Relaxed point defects in La2Sr5Pd17 (P3m1)

Each is one defect in a periodic cell, named by the atoms that it adds and removes. Nearby atoms may have rearranged, and its site needn't be the most stable one. Unless it was free, the lattice is the bulk crystal's, which may come from another functional.

One Pd vacancy (La6Pd50Sr15), relaxed in r2SCAN:
71
Lattice="0 0 -18.2042 8.2136 4.7421 -18.2042 8.2136 -4.7421 18.2042" pbc="T T T"
La 8.214 4.736 -32.711
Pd 8.214 3.167 -29.639
Sr 5.476 3.161 -27.885
Pd 8.214 4.741 -27.322
Pd 6.848 3.953 -25.015
Sr 8.214 1.573 -23.282
Pd 5.476 3.161 -22.736
Sr 8.214 4.74 -22.025
Pd 6.839 2.369 -20.438
Pd 9.589 2.369 -20.438
Pd 2.826 1.53 -18.196
Pd 13.601 1.53 -18.196
Pd 8.214 1.682 -18.196
Pd 5.476 3.161 -18.165
Pd 8.214 -0.017 -16.005
Pd 2.708 -0.006 -15.93
Pd 13.719 -0.006 -15.93
Pd 6.825 2.348 -15.93
Pd 9.602 2.348 -15.93
La 5.47 0.003 -14.507
La 10.957 0.003 -14.507
Pd 8.214 1.563 -13.684
Sr 5.476 3.161 -13.048
Pd 5.479 -1.57 -11.431
Pd 10.949 -1.57 -11.431
Pd 4.112 0.788 -11.435
Pd 6.836 0.782 -11.431
Pd 9.591 0.782 -11.431
Pd 12.316 0.788 -11.435
Sr 2.738 -1.581 -9.681
Sr 8.214 -1.581 -9.684
Pd 5.475 0.001 -9.117
Pd 10.953 0.001 -9.117
Sr 8.214 1.579 -8.5
Pd 1.366 -0.789 -6.811
Pd 4.109 -0.788 -6.811
Pd 6.843 -0.79 -6.798
Pd 9.584 -0.79 -6.798
Pd 12.318 -0.788 -6.811
Pd 5.475 1.578 -6.811
Pd 10.952 1.578 -6.811
Sr 5.482 -3.158 -5.077
Sr 10.945 -3.158 -5.077
Pd 2.738 -1.581 -4.532
Pd 8.214 -1.581 -4.485
Sr 5.474 0.001 -3.821
Sr 10.953 0.001 -3.821
Pd 4.106 -2.365 -2.234
Pd 6.853 -2.366 -2.159
Pd 9.574 -2.366 -2.159
Pd 12.321 -2.365 -2.234
Pd 2.733 -0.004 -2.234
Pd 8.214 -0.01 -2.159
Pd 13.695 -0.004 -2.234
La 8.214 -4.571 -0.129
La 5.624 -0.086 -0.129
La 10.803 -0.086 -0.129
Pd 2.738 -1.581 0.039
Pd 6.86 -2.362 2.199
Pd 9.568 -2.362 2.199
Pd 4.117 -2.343 2.275
Pd 12.311 -2.343 2.275
Pd 5.491 -3.153 4.52
Pd 10.936 -3.153 4.52
Sr 8.214 -1.581 5.129
Sr 2.738 -1.581 5.156
Pd 6.856 -3.955 6.774
Pd 9.571 -3.955 6.774
Sr 5.478 -3.16 9.704
Sr 10.95 -3.16 9.704
Pd 8.214 -3.163 11.407
